Relaxed point defects in Be2SSe (P3m1)

Each is one defect in a periodic cell, named by the atoms that it adds and removes. Nearby atoms may have rearranged, and its site needn't be the most stable one. Unless it was free, the lattice is the bulk crystal's, which may come from another functional.

Be in place of one Se atom (Be55S27Se26, charge +1, atomic moments summing to 0.5 μB), loosely relaxed in r2SCAN:
108
Lattice="10.6194 0 0 5.3097 9.1966 0 0 0 17.496" pbc="T T T"
Be 7.067 8.132 0.005
S 3.534 2.039 2.097
S 7.069 2.037 2.085
S 10.607 2.04 2.1
S 5.299 5.098 2.09
S 8.84 5.099 2.091
S 12.381 5.104 2.086
S 7.071 8.163 2.105
S 10.611 8.171 2.093
S 14.149 8.171 2.096
Be 1.766 1.02 2.761
Be 5.311 1.019 2.773
Be 8.839 1.02 2.774
Be 3.535 4.09 2.771
Be 7.073 4.082 2.774
Be 10.614 4.091 2.771
Be 5.301 7.146 2.773
Be 8.85 7.146 2.772
Be 12.386 7.153 2.769
S 1.775 1.032 4.902
S 5.319 1.031 4.894
S 8.852 1.032 4.896
S 3.546 4.103 4.891
S 7.084 4.095 4.898
S 10.623 4.103 4.891
S 5.314 7.161 4.894
S 8.858 7.16 4.893
S 12.396 7.166 4.89
Be 3.563 2.066 5.548
Be 7.084 2.052 5.583
Be 10.603 2.067 5.55
Be 5.316 5.119 5.577
Be 8.849 5.117 5.574
Be 12.392 5.126 5.564
Be 7.085 8.159 5.554
Be 10.625 8.181 5.571
Be 14.164 8.183 5.574
S 7.088 2.048 7.713
S 3.553 2.069 7.694
S 10.622 2.071 7.699
S 5.318 5.132 7.704
S 8.852 5.128 7.7
S 12.394 5.141 7.685
S 7.09 8.186 7.704
S 10.627 8.186 7.696
S 14.171 8.19 7.7
Be 1.782 1.045 7.868
Be 5.328 1.016 8.372
Be 8.859 1.02 8.382
Be 3.536 4.142 8.351
Be 7.087 4.1 8.37
Be 10.639 4.141 8.356
Be 5.307 7.178 8.386
Be 8.88 7.17 8.378
Be 12.404 7.183 8.364
Se 5.231 1.055 10.611
Se 8.963 1.068 10.624
Se 3.526 4.142 10.586
Se 7.086 4.098 10.614
Se 10.641 4.155 10.594
Se 5.368 7.221 10.636
Se 8.851 7.189 10.627
Se 12.413 7.221 10.608
Be 3.372 2.098 11.297
Be 10.805 2.141 11.338
Be 7.088 2.05 11.392
Be 5.326 5.136 11.399
Be 8.844 5.129 11.398
Be 12.392 5.175 11.385
Be 10.617 8.199 11.394
Be 14.195 8.212 11.398
Be 7.142 8.22 11.488
Be 1.787 1.056 12.286
Se 3.482 1.98 13.607
Se 7.061 2.016 13.633
Se 10.63 1.993 13.635
Se 5.284 5.063 13.638
Se 8.844 5.069 13.64
Se 12.372 5.108 13.624
Se 10.606 8.14 13.635
Se 14.153 8.148 13.639
Se 7.062 8.091 13.743
Be 5.313 0.962 14.428
Be 8.818 0.971 14.443
Be 3.493 4.082 14.419
Be 7.067 4.062 14.438
Be 10.636 4.085 14.435
Be 12.385 7.146 14.441
Be 5.255 7.093 14.482
Be 8.882 7.101 14.479
Be 1.746 0.948 14.601
Se 1.759 1.004 16.746
Se 5.297 1.011 16.657
Se 8.839 1.011 16.668
Se 3.524 4.07 16.651
Se 7.07 4.077 16.666
Se 10.615 4.073 16.663
Se 5.291 7.134 16.695
Se 8.851 7.136 16.694
Se 12.382 7.145 16.669
Be 3.543 2.04 17.49
Be 7.064 2.034 17.471
Be 10.588 2.04 17.494
Be 5.293 5.084 17.478
Be 8.838 5.087 17.481
Be 12.378 5.098 17.475
Be 10.614 8.163 17.485
Be 14.141 8.163 17.489

Be in place of one Se atom (Be55S27Se26, charge +3, atomic moments summing to 0.4 μB), loosely relaxed in r2SCAN:
108
Lattice="10.6194 0 0 5.3097 9.1966 0 0 0 17.496" pbc="T T T"
Be 7.076 2.059 0.05
Be 3.777 2.187 0.122
Be 10.359 2.203 0.134
Be 5.315 5.105 0.051
Be 8.842 5.109 0.05
Be 12.388 5.136 0.074
Be 7.082 7.879 0.13
Be 10.637 8.168 0.072
Be 14.144 8.17 0.073
S 3.536 2.047 2.125
S 7.075 2.046 2.134
S 10.612 2.051 2.13
S 5.304 5.113 2.135
S 8.846 5.113 2.134
S 12.385 5.119 2.148
S 7.077 8.175 2.128
S 10.62 8.176 2.147
S 14.153 8.177 2.147
Be 1.77 1.028 2.798
Be 5.326 1.014 2.836
Be 8.831 1.015 2.838
Be 3.534 4.116 2.836
Be 7.078 4.093 2.836
Be 10.622 4.118 2.838
Be 5.288 7.151 2.837
Be 8.872 7.15 2.838
Be 12.39 7.161 2.845
S 1.772 1.03 4.911
S 5.315 1.03 4.935
S 8.849 1.03 4.936
S 3.543 4.098 4.935
S 7.082 4.095 4.94
S 10.621 4.1 4.936
S 5.311 7.159 4.936
S 8.854 7.159 4.936
S 12.393 7.162 4.947
Be 3.551 2.056 5.586
Be 7.078 2.053 5.619
Be 10.606 2.057 5.586
Be 5.312 5.112 5.617
Be 8.845 5.112 5.617
Be 12.389 5.117 5.617
Be 7.08 8.165 5.587
Be 10.62 8.179 5.616
Be 14.159 8.18 5.617
S 3.543 2.049 7.727
S 7.077 2.044 7.745
S 10.611 2.05 7.727
S 5.307 5.112 7.744
S 8.847 5.112 7.743
S 12.387 5.113 7.742
S 7.079 8.169 7.727
S 10.619 8.176 7.741
S 14.157 8.177 7.742
Be 1.77 1.026 8.088
Be 5.32 1.015 8.384
Be 8.842 1.017 8.385
Be 3.536 4.106 8.383
Be 7.08 4.092 8.397
Be 10.625 4.107 8.383
Be 5.298 7.155 8.383
Be 8.866 7.154 8.383
Be 12.392 7.159 8.389
Se 12.397 7.16 10.648
Se 1.775 1.027 10.664
Se 5.323 1.02 10.662
Se 8.846 1.023 10.664
Se 3.542 4.107 10.66
Se 7.082 4.093 10.659
Se 10.626 4.109 10.662
Se 5.305 7.152 10.662
Se 8.868 7.152 10.662
Be 3.604 2.084 11.383
Be 7.079 2.059 11.444
Be 10.557 2.089 11.384
Be 5.32 5.103 11.447
Be 8.838 5.103 11.445
Be 12.39 5.128 11.437
Be 7.084 8.098 11.383
Be 10.634 8.169 11.435
Be 14.152 8.172 11.436
Be 1.768 1.021 12.781
Se 7.078 2.047 13.691
Se 5.312 5.104 13.696
Se 8.841 5.102 13.693
Se 12.385 5.127 13.682
Se 10.632 8.165 13.679
Se 14.149 8.172 13.679
Se 3.505 2.024 13.772
Se 10.656 2.029 13.78
Se 7.085 8.214 13.781
Be 5.355 0.976 14.484
Be 8.814 0.983 14.487
Be 7.079 4.087 14.502
Be 3.519 4.152 14.484
Be 10.64 4.155 14.492
Be 5.253 7.144 14.485
Be 8.918 7.137 14.49
Be 12.396 7.16 14.498
Be 1.781 1.028 14.934
Se 5.299 1.003 16.705
Se 8.866 1.005 16.708
Se 3.513 4.097 16.704
Se 7.081 4.096 16.723
Se 10.647 4.1 16.712
Se 5.299 7.181 16.706
Se 8.868 7.177 16.711
Se 12.395 7.162 16.723

Be in place of one Se atom (Be55S27Se26, charge -1, atomic moments summing to 0.5 μB), loosely relaxed in r2SCAN:
108
Lattice="10.6194 0 0 5.3097 9.1966 0 0 0 17.496" pbc="T T T"
Be 3.564 2.029 0
Be 10.645 2.039 0.034
Be 7.092 8.113 0.023
S 3.548 2.038 2.112
S 7.089 2.027 2.068
S 10.626 2.044 2.135
S 5.307 5.092 2.091
S 8.85 5.094 2.095
S 12.387 5.109 2.089
S 7.079 8.143 2.128
S 10.618 8.17 2.088
S 14.166 8.17 2.093
Be 1.777 1.013 2.793
Be 5.323 1.019 2.776
Be 8.855 1.02 2.782
Be 3.54 4.087 2.78
Be 7.082 4.073 2.77
Be 10.624 4.091 2.789
Be 5.307 7.137 2.788
Be 8.856 7.139 2.785
Be 12.394 7.156 2.773
S 1.771 1.024 4.911
S 5.312 1.028 4.901
S 8.845 1.029 4.905
S 3.536 4.095 4.902
S 7.075 4.089 4.896
S 10.62 4.102 4.908
S 5.304 7.154 4.908
S 8.853 7.158 4.905
S 12.389 7.166 4.899
Be 3.537 2.048 5.592
Be 7.073 2.047 5.597
Be 10.611 2.051 5.593
Be 5.301 5.109 5.592
Be 8.839 5.115 5.588
Be 12.386 5.123 5.591
Be 7.074 8.172 5.591
Be 10.617 8.182 5.596
Be 14.153 8.183 5.598
S 3.523 2.054 7.707
S 7.06 2.052 7.715
S 10.603 2.062 7.701
S 5.29 5.115 7.71
S 8.824 5.123 7.698
S 12.381 5.134 7.703
S 7.063 8.175 7.703
S 10.606 8.189 7.716
S 14.149 8.192 7.715
Be 1.754 1.025 8.374
Be 5.288 1.041 8.402
Be 8.84 1.048 8.406
Be 3.519 4.099 8.386
Be 7.063 4.098 8.386
Be 10.606 4.124 8.367
Be 5.298 7.162 8.388
Be 8.835 7.166 8.385
Be 12.385 7.179 8.394
Se 1.71 1.029 10.589
Se 5.264 1.059 10.648
Se 8.844 1.08 10.633
Se 3.501 4.097 10.627
Se 7.06 4.104 10.619
Se 10.607 4.144 10.573
Se 5.294 7.16 10.627
Se 8.83 7.173 10.626
Se 12.394 7.205 10.637
Be 3.437 2.04 11.415
Be 5.277 5.102 11.408
Be 8.837 5.115 11.404
Be 12.355 5.148 11.41
Be 7.053 8.194 11.421
Be 10.597 8.199 11.409
Be 14.172 8.235 11.425
Be 7.048 2.061 11.455
Be 10.591 2.141 11.462
Be 11.148 2.142 13.483
Se 7.074 2.008 13.646
Se 5.249 5.022 13.636
Se 8.836 5.058 13.632
Se 12.35 5.195 13.645
Se 10.587 8.193 13.642
Se 3.199 2.021 13.656
Se 7.083 8.046 13.663
Se 14.231 8.248 13.651
Be 5.241 1.053 14.4
Be 7.057 4.028 14.391
Be 10.599 4.025 14.358
Be 3.441 4.07 14.417
Be 5.29 7.062 14.405
Be 8.865 7.084 14.429
Be 12.417 7.258 14.433
Be 9.727 0.988 14.492
Be 1.446 0.762 14.658
Se 5.317 1.025 16.651
Se 8.935 1.028 16.651
Se 3.528 4.069 16.667
Se 7.09 4.076 16.653
Se 10.635 4.064 16.653
Se 5.323 7.119 16.67
Se 8.869 7.123 16.677
Se 12.412 7.172 16.673
Se 1.8 0.964 16.799
Be 7.117 2.027 17.422
Be 5.308 5.076 17.464
Be 8.87 5.074 17.467
Be 12.378 5.107 17.459
Be 10.624 8.172 17.462
Be 14.191 8.186 17.467

Be in place of one Se atom (Be55S27Se26, charge -3, atomic moments summing to 0.6 μB), loosely relaxed in r2SCAN:
108
Lattice="10.6194 0 0 5.3097 9.1966 0 0 0 17.496" pbc="T T T"
Be 3.544 2.05 0.007
Be 10.611 2.051 0.008
Be 5.308 5.118 0.005
Be 8.848 5.119 0.006
Be 12.387 5.111 0.005
Be 7.078 8.179 0.01
Be 10.623 8.177 0.003
Be 14.154 8.177 0.003
S 3.546 2.023 2.11
S 7.076 2.028 2.1
S 10.605 2.023 2.111
S 5.305 5.086 2.109
S 8.846 5.085 2.111
S 12.386 5.081 2.116
S 7.076 8.149 2.11
S 10.627 8.15 2.107
S 14.145 8.15 2.107
Be 1.769 1 2.796
Be 5.322 0.995 2.8
Be 8.837 0.996 2.801
Be 3.543 4.063 2.829
Be 7.079 4.069 2.817
Be 10.617 4.062 2.831
Be 5.301 7.13 2.8
Be 8.857 7.13 2.8
Be 12.39 7.115 2.824
S 1.773 0.991 4.873
S 5.335 0.972 4.888
S 8.83 0.973 4.89
S 3.552 4.045 4.919
S 10.614 4.044 4.921
S 7.082 4.053 4.904
S 5.296 7.123 4.881
S 8.869 7.121 4.881
S 12.393 7.076 4.926
Be 3.566 1.997 5.583
Be 7.079 2.014 5.622
Be 10.594 1.998 5.591
Be 7.08 8.122 5.552
Be 10.636 8.123 5.614
Be 14.143 8.124 5.615
Be 12.39 4.996 5.691
Be 5.33 5.089 5.672
Be 8.827 5.087 5.671
S 3.581 1.846 7.63
S 10.585 1.839 7.639
S 7.08 8.052 7.596
S 7.077 2.026 7.715
S 5.326 5.102 7.701
S 8.825 5.096 7.7
S 10.655 8.101 7.705
S 14.121 8.106 7.706
S 12.39 4.958 7.77
Be 7.076 4.197 8.315
Be 5.326 7.079 8.33
Be 8.842 7.072 8.323
Be 1.793 0.797 8.367
Be 5.329 0.972 8.372
Be 8.832 0.973 8.371
Be 12.395 7.01 8.39
Be 2.819 3.379 8.848
Be 11.323 3.382 8.859
Be 1.756 1.85 10.113
Be 7.117 9.087 10.518
Se 5.287 1.103 10.637
Se 8.878 1.113 10.634
Se 7.079 4.186 10.613
Se 12.401 7.181 10.64
Se 5.39 7.385 10.572
Se 8.78 7.38 10.557
Se 3.588 4.163 10.763
Se 10.554 4.197 10.757
Be 10.606 8.239 11.349
Be 7.077 2.124 11.379
Be 5.371 5.306 11.369
Be 8.771 5.318 11.374
Be 14.178 8.249 11.354
Be 3.384 2.048 11.471
Be 10.76 2.091 11.454
Be 12.383 5.131 11.462
Se 10.611 8.205 13.646
Se 14.159 8.208 13.648
Se 3.527 2.063 13.712
Se 7.074 2.092 13.654
Se 10.624 2.07 13.704
Se 12.383 5.142 13.711
Se 5.309 5.178 13.654
Se 8.83 5.179 13.661
Se 7.074 8.238 13.673
Be 5.31 1.052 14.43
Be 8.851 1.057 14.427
Be 3.557 4.12 14.437
Be 7.074 4.148 14.424
Be 10.595 4.122 14.437
Be 5.354 7.229 14.443
Be 8.803 7.231 14.444
Be 12.389 7.199 14.432
Be 1.767 1.018 14.489
Se 1.771 1.038 16.733
Se 5.318 1.03 16.69
Se 8.848 1.031 16.688
Se 3.546 4.101 16.698
Se 7.082 4.103 16.686
Se 10.616 4.102 16.698
Se 5.309 7.169 16.706
Se 8.855 7.169 16.706
Se 12.392 7.163 16.691
Be 7.079 2.051 17.491

One Be vacancy (Be113S57Se57, charge -2), relaxed in r2SCAN:
227
Lattice="12.3893 9.1966 0 -1.7699 15.3277 0 3.5398 0 17.496" pbc="T T T"
Be 0 2.044 0.01
Be 10.617 8.175 -0.002
Be 0 14.307 0.01
Be 1.768 17.371 0.008
S 1.77 5.111 2.1
S 5.312 5.111 2.099
S -0.001 8.173 2.099
S 3.54 8.173 2.098
S 7.079 8.177 2.102
S 10.616 8.174 2.102
S 1.768 11.236 2.099
S 5.306 11.24 2.1
S 8.845 11.243 2.103
S 12.389 11.24 2.114
S -0.001 14.306 2.113
S 3.54 14.304 2.099
S 7.077 14.307 2.101
S 10.616 14.308 2.103
S 1.769 17.371 2.112
S 5.312 17.372 2.099
S 8.849 17.371 2.098
S 7.08 20.437 2.101
S 10.618 20.434 2.101
Be 1.769 1.022 2.849
Be 3.54 4.089 2.798
Be 1.77 7.15 2.789
Be 5.312 7.153 2.788
Be 8.851 7.154 2.791
Be -0.001 10.217 2.79
Be 3.538 10.217 2.788
Be 7.078 10.221 2.789
Be 10.617 10.218 2.8
Be 1.77 13.283 2.799
Be 5.307 13.285 2.79
Be 8.848 13.284 2.792
Be 12.389 13.285 2.8
Be 3.541 16.348 2.798
Be 7.079 16.35 2.787
Be 10.618 16.349 2.788
Be 5.31 19.415 2.79
Be 8.849 19.414 2.788
Be 10.617 22.48 2.8
S 1.77 1.022 4.939
S 3.542 4.101 4.896
S 1.77 7.158 4.9
S 5.311 7.157 4.9
S 8.844 7.152 4.902
S -0.002 10.22 4.901
S 3.542 10.215 4.9
S 7.075 10.219 4.901
S 10.606 10.215 4.898
S 1.78 13.274 4.897
S 5.313 13.281 4.901
S 8.851 13.285 4.903
S 12.387 13.299 4.898
S 3.553 16.344 4.896
S 7.084 16.347 4.899
S 10.619 16.356 4.9
S 5.309 19.414 4.901
S 8.844 19.413 4.9
S 10.607 22.472 4.898
Be 1.77 5.104 5.599
Be 5.303 5.11 5.595
Be 3.54 8.174 5.588
Be 7.079 8.177 5.589
Be 10.622 8.178 5.6
Be 1.772 11.245 5.595
Be 5.307 11.24 5.588
Be 8.851 11.236 5.596
Be 3.534 14.308 5.599
Be 7.081 14.303 5.589
Be 10.626 14.309 5.597
Be 5.307 17.365 5.595
Be 8.849 17.372 5.587
Be 12.391 17.375 5.588
Be 7.075 20.438 5.589
Be 10.613 20.442 5.596
Be 3.558 2.055 5.657
Be 12.37 11.252 5.659
Be -0.001 14.284 5.658
S 3.637 2.1 7.685
S 1.771 5.097 7.704
S 5.334 5.14 7.705
S 3.544 8.163 7.704
S 7.086 8.186 7.705
S 10.628 8.182 7.705
S 1.783 11.203 7.705
S 5.295 11.241 7.704
S 8.809 11.247 7.707
S 12.291 11.296 7.687
S -0.001 14.194 7.686
S 3.527 14.31 7.704
S 7.069 14.308 7.705
S 10.596 14.336 7.707
S 5.346 17.377 7.706
S 8.849 17.372 7.704
S 12.391 17.361 7.704
S 7.086 20.444 7.705
S 10.604 20.402 7.707
Be 3.573 4.035 8.344
Be 10.647 10.273 8.345
Be 12.358 13.231 8.345
Be 1.707 13.281 8.344
Be 3.51 16.403 8.344
Be 10.679 22.48 8.345
Be 7.084 4.091 8.364
Be 1.772 7.12 8.362
Be 5.324 7.155 8.368
Be 8.876 7.171 8.363
Be 3.533 10.204 8.368
Be 7.069 10.231 8.369
Be 5.28 13.299 8.362
Be 8.843 13.287 8.365
Be 7.083 16.354 8.368
Be 10.613 16.351 8.369
Be 8.851 19.41 8.369
Be 12.389 19.408 8.363
Se 3.541 4.076 10.618
Se 7.079 4.087 10.621
Se 1.77 7.148 10.618
Se 5.312 7.151 10.624
Se 8.852 7.156 10.619
Se 3.536 10.218 10.624
Se 7.078 10.222 10.625
Se 10.628 10.226 10.619
Se 14.16 10.219 10.578
Se 1.76 13.29 10.618
Se 5.304 13.287 10.618
Se 8.849 13.285 10.622
Se 12.389 13.274 10.619
Se 7.077 16.35 10.624
Se 3.53 16.357 10.617
Se 10.62 16.35 10.624
Se 8.849 19.416 10.624
Se 12.389 19.416 10.621
Se 10.63 22.486 10.619
Be 3.473 2.006 11.4
Be 1.77 5.092 11.394
Be 5.294 5.097 11.405
Be 8.846 5.112 11.406
Be 3.537 8.173 11.405
Be 7.081 8.176 11.405
Be 10.634 8.184 11.392
Be 5.306 11.245 11.406
Be 8.866 11.234 11.403
Be 12.455 11.203 11.398
Be 1.766 11.261 11.405
Be 3.523 14.316 11.396
Be 7.077 14.304 11.407
Be 10.634 14.296 11.404
Be 5.29 17.364 11.406
Be 8.848 17.372 11.409
Be 12.392 17.374 11.405
Be 10.62 20.457 11.404
Be 12.389 23.58 11.399
Se 3.539 8.173 13.65
Se 7.08 8.177 13.65
Se 10.623 8.178 13.648
Se 3.539 2.043 13.667
Se 5.307 5.107 13.654
Se 8.848 5.111 13.652
Se 1.768 11.244 13.653
Se 5.307 11.241 13.651
Se 8.852 11.239 13.651
Se 12.388 11.24 13.664
Se 3.534 14.309 13.653
Se 7.078 14.306 13.653
Se 10.621 14.304 13.652
Se 14.158 14.3 13.65
Se 5.306 17.37 13.655
Se 8.848 17.372 13.652
Se 12.389 17.371 13.651
Se 10.618 20.44 13.652
Se 12.388 23.503 13.666
Be 3.537 4.078 14.449
Be 7.078 4.086 14.443
Be 5.311 7.149 14.439
Be 8.856 7.158 14.437
Be 12.395 7.158 14.446
Be 3.536 10.218 14.44
Be 7.081 10.221 14.439
Be 10.627 10.221 14.446
Be 1.763 13.29 14.45
Be 5.301 13.288 14.441
Be 8.851 13.283 14.439
Be 12.39 13.275 14.446
Be 10.619 16.346 14.439
Be 14.159 16.341 14.437
Be 7.076 16.351 14.443
Be 8.851 19.417 14.44
Be 12.388 19.417 14.439
Be 14.158 10.218 14.452
Be 3.531 16.352 14.453
Se 3.539 4.089 16.69
Se 7.079 4.087 16.683
Se 5.309 7.154 16.677
Se 8.849 7.153 16.677
Se 12.386 7.152 16.686
Se 3.539 10.218 16.678
Se 7.078 10.219 16.678
Se 10.617 10.218 16.686
Se 14.159 10.219 16.697
Se 5.309 13.284 16.681
Se 8.849 13.284 16.678
Se 12.389 13.286 16.687
Se 3.541 16.349 16.695
Se 7.079 16.349 16.683
Se 14.159 16.35 16.677
Se 10.619 16.35 16.678
Se 8.849 19.415 16.679
Se 12.389 19.415 16.679
Se 14.162 22.48 16.69
Be 5.308 5.111 17.492
Be 8.848 5.111 17.489
Be 3.539 8.175 17.487
Be 7.079 8.175 17.487
Be 10.618 8.175 17.491
Be 5.308 11.241 17.489
Be 8.848 11.241 17.489
Be 12.388 11.241 17.494
Be 7.079 14.305 17.491
Be 10.618 14.306 17.49
Be 14.158 14.307 17.494
Be 8.849 17.372 17.489
Be 12.389 17.372 17.486
Be 10.618 20.438 17.49
Be 14.158 20.437 17.492
